Relaxed structures from a DFT study of atomic H adsorbed on hydroxylated monoclinic HfO2(001), with 7.6 bridging OH per nm²

They can include metastable forms and reference structures, such as a clean host or a free molecule. Learned potentials proposed many of the starting structures, and made any amorphous part.

A slab (H17Hf32O72, net moment 1 μB), relaxed in r2SCAN+rVV10 with the first 36 atoms held:
121
Lattice="10.179 0 0 0 10.3684 0 0 0 28" pbc="T T F"
H 3.292 1.962 5
H 8.381 1.962 5.001
H 3.289 7.146 5
H 8.379 7.145 5
O 3.831 1.323 5.473
O 8.92 1.323 5.473
O 3.829 6.508 5.472
O 8.919 6.507 5.472
H 0.565 0.193 5.641
H 5.654 0.192 5.641
H 0.564 5.377 5.64
H 5.653 5.374 5.643
O 4.339 3.885 5.775
O 9.429 3.885 5.775
O 4.34 9.069 5.774
O 9.429 9.069 5.774
O 1.188 0.791 6.1
O 6.277 0.791 6.099
O 1.187 5.975 6.099
O 6.276 5.973 6.1
Hf 2.993 4.966 6.691
Hf 8.083 4.966 6.691
Hf 2.994 10.15 6.691
Hf 8.083 10.15 6.691
Hf 5.069 2.405 6.925
Hf 10.159 2.406 6.925
Hf 5.069 7.59 6.924
Hf 10.158 7.59 6.924
O 1.733 3.438 7.218
O 6.823 3.437 7.218
O 1.733 8.621 7.218
O 6.823 8.621 7.218
O 3.591 1.225 8.029
O 8.681 1.225 8.029
O 3.591 6.409 8.028
O 8.681 6.409 8.028
O 4.039 3.887 8.31
O 9.123 3.888 8.31
O 4.03 9.07 8.312
O 9.123 9.068 8.31
O 0.813 1.638 8.837
O 5.905 1.64 8.832
O 0.819 6.822 8.812
O 5.913 6.821 8.832
Hf 2.463 2.769 9.197
Hf 7.548 2.78 9.201
Hf 2.459 7.95 9.198
Hf 7.557 7.954 9.21
Hf 4.692 0.22 9.653
Hf 9.785 0.208 9.652
Hf 4.711 5.402 9.657
Hf 9.794 5.407 9.655
O 1.297 4.257 9.932
O 1.292 9.437 9.945
O 6.394 4.261 9.968
O 6.368 9.426 9.95
O 3.12 1.323 10.595
O 8.214 1.327 10.591
O 3.144 6.512 10.592
O 8.215 6.5 10.633
O 3.624 3.838 10.864
O 8.723 3.846 10.874
O 3.611 9.022 10.88
O 8.696 8.999 10.87
O 0.343 0.888 11.537
O 5.456 0.92 11.513
O 0.424 6.142 11.476
O 5.454 6.112 11.541
Hf 2.053 4.951 11.796
Hf 7.164 4.972 11.847
Hf 2.033 10.123 11.819
Hf 7.152 10.143 11.794
Hf 4.289 2.403 12.257
Hf 9.368 2.406 12.253
Hf 9.351 7.526 12.32
Hf 4.261 7.581 12.265
O 0.858 3.504 12.596
O 5.936 3.522 12.629
O 0.838 8.681 12.635
O 5.895 8.757 12.66
O 2.702 1.29 13.162
O 7.791 1.283 13.16
O 2.688 6.474 13.169
O 7.616 6.525 13.289
O 8.236 3.883 13.438
O 3.169 3.954 13.425
O 3.15 9.146 13.441
O 8.243 9.156 13.41
O 4.989 1.75 14.254
O 10.085 1.774 14.267
O 4.955 6.982 14.3
O 10.034 7.021 14.339
Hf 1.693 2.748 14.509
Hf 6.751 2.764 14.53
Hf 1.669 7.97 14.543
Hf 6.707 8.036 14.482
Hf 8.922 5.366 14.693
Hf 3.739 0.219 14.788
Hf 8.829 0.236 14.76
Hf 3.719 5.408 14.777
O 0.527 4.433 15.244
O 5.53 4.385 15.324
O 0.472 9.61 15.344
O 5.566 9.633 15.392
O 2.387 1.285 15.713
O 7.465 1.265 15.71
H 6.165 4.991 15.747
H 1.133 5.067 15.693
O 2.352 6.466 15.71
O 7.373 6.428 15.785
H 1.093 10.236 15.773
H 6.203 10.291 15.756
O 2.905 3.842 15.981
O 7.992 3.856 15.969
O 2.916 9.026 15.993
O 8.05 8.966 15.953
H 8.806 8.401 16.154
H 3.462 3.203 16.431
H 8.513 3.214 16.457
H 3.448 8.379 16.462
H 7.483 6.543 16.733

A slab (H17Hf32O72, net moment 1 μB), relaxed in r2SCAN+rVV10 with the first 36 atoms held:
121
Lattice="10.179 0 0 0 10.3684 0 0 0 28" pbc="T T F"
H 3.292 1.962 5
H 8.381 1.962 5.001
H 3.289 7.146 5
H 8.379 7.145 5
O 3.831 1.323 5.473
O 8.92 1.323 5.473
O 3.829 6.508 5.472
O 8.919 6.507 5.472
H 0.565 0.193 5.641
H 5.654 0.192 5.641
H 0.564 5.377 5.64
H 5.653 5.374 5.643
O 4.339 3.885 5.775
O 9.429 3.885 5.775
O 4.34 9.069 5.774
O 9.429 9.069 5.774
O 1.188 0.791 6.1
O 6.277 0.791 6.099
O 1.187 5.975 6.099
O 6.276 5.973 6.1
Hf 2.993 4.966 6.691
Hf 8.083 4.966 6.691
Hf 2.994 10.15 6.691
Hf 8.083 10.15 6.691
Hf 5.069 2.405 6.925
Hf 10.159 2.406 6.925
Hf 5.069 7.59 6.924
Hf 10.158 7.59 6.924
O 1.733 3.438 7.218
O 6.823 3.437 7.218
O 1.733 8.621 7.218
O 6.823 8.621 7.218
O 3.591 1.225 8.029
O 8.681 1.225 8.029
O 3.591 6.409 8.028
O 8.681 6.409 8.028
O 4.033 3.887 8.313
O 9.124 3.887 8.312
O 4.034 9.071 8.311
O 9.123 9.071 8.311
O 0.815 1.643 8.834
O 5.905 1.643 8.833
O 0.816 6.826 8.834
O 5.904 6.827 8.834
Hf 2.461 2.773 9.204
Hf 7.553 2.772 9.202
Hf 2.463 7.955 9.202
Hf 7.552 7.955 9.201
Hf 4.7 0.218 9.654
Hf 9.787 0.218 9.654
Hf 4.699 5.402 9.656
Hf 9.792 5.401 9.657
O 6.387 4.259 9.945
O 1.295 9.44 9.947
O 6.386 9.441 9.946
O 1.298 4.258 9.953
O 3.129 1.327 10.596
O 8.219 1.327 10.596
O 3.128 6.511 10.602
O 8.22 6.511 10.597
O 3.622 3.841 10.88
O 8.713 3.839 10.876
O 3.621 9.022 10.873
O 8.71 9.023 10.877
O 0.364 0.908 11.528
O 5.45 0.904 11.53
O 0.364 6.091 11.535
O 5.452 6.088 11.532
Hf 7.144 4.946 11.819
Hf 2.059 4.951 11.829
Hf 2.057 10.137 11.813
Hf 7.142 10.131 11.819
Hf 4.288 2.401 12.274
Hf 9.38 2.4 12.272
Hf 4.285 7.581 12.274
Hf 9.37 7.581 12.271
O 0.865 3.508 12.628
O 5.954 3.502 12.619
O 0.85 8.702 12.63
O 5.943 8.696 12.627
O 2.711 1.284 13.169
O 7.805 1.278 13.167
O 2.706 6.47 13.188
O 7.796 6.463 13.17
O 8.264 3.945 13.437
O 3.166 9.137 13.429
O 8.256 9.127 13.44
O 3.183 3.951 13.45
O 5.005 1.747 14.262
O 10.092 1.752 14.265
O 4.995 6.941 14.261
O 10.085 6.943 14.265
Hf 1.681 2.758 14.543
Hf 6.773 2.753 14.536
Hf 6.765 7.943 14.548
Hf 1.661 7.966 14.528
Hf 3.749 0.212 14.786
Hf 8.835 0.213 14.789
Hf 3.755 5.404 14.82
Hf 8.831 5.398 14.791
O 0.47 4.387 15.333
O 5.576 4.378 15.314
O 0.485 9.591 15.34
O 5.568 9.578 15.344
O 2.395 1.278 15.715
O 7.49 1.291 15.716
O 2.316 6.452 15.72
O 7.493 6.483 15.718
H 1.087 4.992 15.793
H 6.171 4.961 15.824
H 1.108 10.209 15.778
H 6.189 10.18 15.801
O 2.907 3.837 15.997
O 8 3.848 15.995
O 2.927 9.008 15.974
O 8.01 9.035 15.995
H 3.421 3.212 16.512
H 8.533 3.209 16.474
H 3.481 8.383 16.451
H 8.529 8.39 16.481
H 3.85 6.356 16.793
